Relaxed surfaces of Zn2AgInTe4 (I-4)

Miller indices refer to the conventional cell with roughly a = 6.3 Å, c = 12.5 Å. A slab's termination, or an adsorbate's site, needn't be the most stable one. Unless it was free, the lattice is the bulk crystal's, which may come from another functional.

A (102) slab (5 Ag, 5 In, 20 Te and 10 Zn atoms), relaxed in r2SCAN+rVV10 with the first 8 atoms held:
40
Lattice="6.2665 0 0 0 17.6801 0 0 0 23.4145" pbc="T T F"
Te 1.549 0.097 11.62
Zn 3.133 2.199 11.687
Te 1.69 4.401 11.655
Zn 3.133 6.619 11.687
Ag 3.133 11.039 11.687
Te 1.443 13.217 11.679
In 3.133 15.459 11.687
Te 1.584 8.761 11.794
Te 1.619 4.601 6.793
Te 1.207 0.068 7.113
Te 1.402 13.144 7.106
Te 1.544 8.832 7.188
Ag 2.568 15.494 7.828
In 2.599 2.281 7.887
Zn 2.74 6.643 7.865
Zn 2.671 11.097 7.895
Ag 0.309 4.347 9.224
Zn 0.132 13.324 9.337
Te 4.789 15.437 9.416
Zn 6.256 17.621 9.435
Te 4.679 6.478 9.535
In 6.206 8.835 9.495
Te 4.726 11.195 9.452
Te 4.773 2.2 9.598
Te 4.941 11.016 13.794
Te 4.619 2.063 13.859
In 6.235 4.375 13.937
Te 4.663 6.706 13.852
Zn 6.236 13.339 13.892
Zn 0.082 8.713 13.99
Te 4.772 15.518 13.961
Ag 0.343 0.044 14.148
In 2.702 11.053 15.358
Zn 2.624 2.081 15.544
Zn 2.725 15.582 15.529
Ag 2.569 6.483 15.574
Te 1.428 13.386 16.115
Te 1.345 4.192 16.328
Te 1.372 8.847 16.259
Te 1.652 17.622 16.558

A (102) slab (10 Ag, 10 In, 40 Te and 20 Zn atoms), relaxed in r2SCAN+rVV10 with the first 32 atoms held:
80
Lattice="6.2665 0 0 0 35.3602 0 0 0 25.4499" pbc="T T F"
Te 4.683 6.716 11.445
Te 4.683 24.396 11.445
Te 4.576 2.156 11.505
In 0 4.398 11.513
Zn 0 8.818 11.513
Te 4.824 11.02 11.48
Zn 0 13.238 11.513
Ag 0 17.658 11.513
Te 4.576 19.836 11.505
In 0 22.078 11.513
Zn 0 26.498 11.513
Te 4.824 28.7 11.48
Zn 0 30.918 11.513
Ag 0 35.338 11.513
Te 4.717 15.38 11.62
Te 4.717 33.06 11.62
Zn 3.133 2.177 13.723
Ag 3.133 6.597 13.723
Te 1.443 8.774 13.715
In 3.133 11.017 13.723
Te 1.549 13.334 13.655
Zn 3.133 15.437 13.723
Te 1.69 17.639 13.69
Zn 3.133 19.857 13.723
Ag 3.133 24.277 13.723
Te 1.443 26.455 13.715
In 3.133 28.697 13.723
Te 1.549 31.015 13.655
Zn 3.133 33.117 13.723
Te 1.69 35.319 13.69
Te 1.584 4.319 13.83
Te 1.584 21.999 13.83
Te 4.098 0.068 8.068
Te 0.843 0.15 8.845
Te 1.414 17.82 9.014
Te 1.553 4.309 9.146
Te 1.494 22.117 9.147
Te 1.198 13.25 9.165
Te 1.251 31.057 9.164
Te 1.33 8.685 9.267
Te 1.338 26.463 9.271
Zn 2.848 2.031 9.514
In 2.741 33.353 9.604
Zn 2.627 19.904 9.845
Zn 2.621 6.585 9.875
Ag 2.583 11.006 9.917
In 2.545 15.49 9.904
Zn 2.611 24.381 9.899
Ag 2.588 28.811 9.899
Te 4.788 2.086 15.784
Te 4.891 6.595 15.842
Te 4.936 24.236 15.819
Te 4.812 33.335 15.838
Zn 6.204 4.248 15.947
Zn 6.239 8.899 15.925
Te 4.622 15.3 15.888
Te 4.674 19.909 15.869
Zn 6.247 26.556 15.919
Te 4.751 11.068 16.009
In 0.004 17.589 15.986
Zn 0.063 21.928 16.009
Te 4.733 28.715 16.04
Ag 0.163 31.053 16.081
Ag 0.323 13.26 16.173
In 0.856 0.261 16.558
Zn 3.212 32.105 17.226
Ag 2.647 2.481 17.295
In 2.639 6.601 17.386
In 2.7 24.214 17.38
Zn 2.707 11.119 17.577
Zn 2.639 15.301 17.584
Ag 2.595 19.68 17.604
Zn 2.661 28.651 17.573
Te 1.394 8.941 18.174
Te 1.375 26.504 18.194
Te 1.185 4.461 18.3
Te 1.356 22.026 18.281
Te 1.36 17.407 18.389
Te 1.584 30.773 18.505
Te 1.635 13.173 18.585

A (110) slab (3 Ag, 3 In, 12 Te and 6 Zn atoms), relaxed in r2SCAN+rVV10 with the first 8 atoms held:
24
Lattice="7.6493 0 0 -2.5156 7.2238 0 0 0 25.6527" pbc="T T F"
Te 3.817 2.631 11.631
Zn 3.825 0 11.731
Ag -1.258 3.612 11.731
Te -1.178 6.366 11.831
Zn 0 0 13.946
In 2.567 3.612 13.946
Te 2.614 6.419 13.871
Te -0.068 2.644 14.022
Te -1.354 6.304 7.107
Te 3.752 2.876 7.158
Ag 3.459 0.305 7.926
Zn 5.971 3.866 7.875
In 0.03 0.001 9.43
Zn 2.632 3.557 9.355
Te 0.08 2.804 9.47
Te 2.549 6.211 9.678
Te -1.13 6.282 16.039
Zn -1.252 3.642 16.166
Te 3.913 2.693 16.266
Ag 1.636 7.075 16.374
In 7.121 0.179 17.671
Zn 2.225 3.864 17.806
Te -0.105 2.841 18.455
Te 2.453 6.195 18.89

A (103) slab (3 Ag, 3 In, 12 Te and 6 Zn atoms), relaxed in r2SCAN+rVV10 with the first 10 atoms held:
24
Lattice="6.2665 0 0 -3.1333 11.2798 0 0 0 24.373" pbc="T T F"
Ag 0 11.228 10.245
Te 1.443 2.085 10.664
In 3.133 4.282 11.111
Te 1.549 6.568 11.499
Zn 3.133 8.617 11.977
Te 1.69 10.783 12.377
Zn 0 1.671 12.843
Te 4.717 3.751 13.368
Ag 0 6.005 13.709
Te -1.69 8.143 14.128
Te 1.282 7.252 7.101
Te 4.567 0.529 7.852
In 2.517 9.321 8.268
Te 4.593 4.73 8.78
Zn -0.526 2.45 9.033
Zn 0.005 6.738 9.273
Te -1.535 8.937 9.928
In 0.01 10.358 14.588
Te 1.609 1.439 14.951
Zn 2.727 3.842 14.967
Zn 2.554 7.812 15.746
Te 1.422 5.57 16.173
Ag 6.062 0.168 16.337
Te 1.184 9.641 17.025
